Relaxed crystal structures

LiMgAs (P4/nmm), relaxed in r2SCAN+rVV10:
{"group": "P4/nmm", "origin": 2, "cell": {"a": 4.27, "c": 6.629}, "sites": [["Li", "2c", 0.25, 0.25, 0.377], ["Mg", "2a", 0.75, 0.25, 0], ["As", "2c", 0.25, 0.25, 0.7627]]}
